Relaxed crystal structures

CrSi2 (C2/c), relaxed in PBE:
{"group": "C2/c", "cell": {"a": 4.358, "b": 25.98, "c": 4.371, "beta": 120.01}, "sites": [["Cr", "4e", 0, 0.0419, 0.25], ["Cr", "4e", 0, 0.1259, 0.75], ["Cr", "4e", 0, 0.209, 0.25], ["Si", "8f", 0.6747, 0.0419, 0.5873], ["Si", "8f", 0.6748, 0.1256, 0.0884], ["Si", "8f", 0.6658, 0.2088, 0.5831]]}
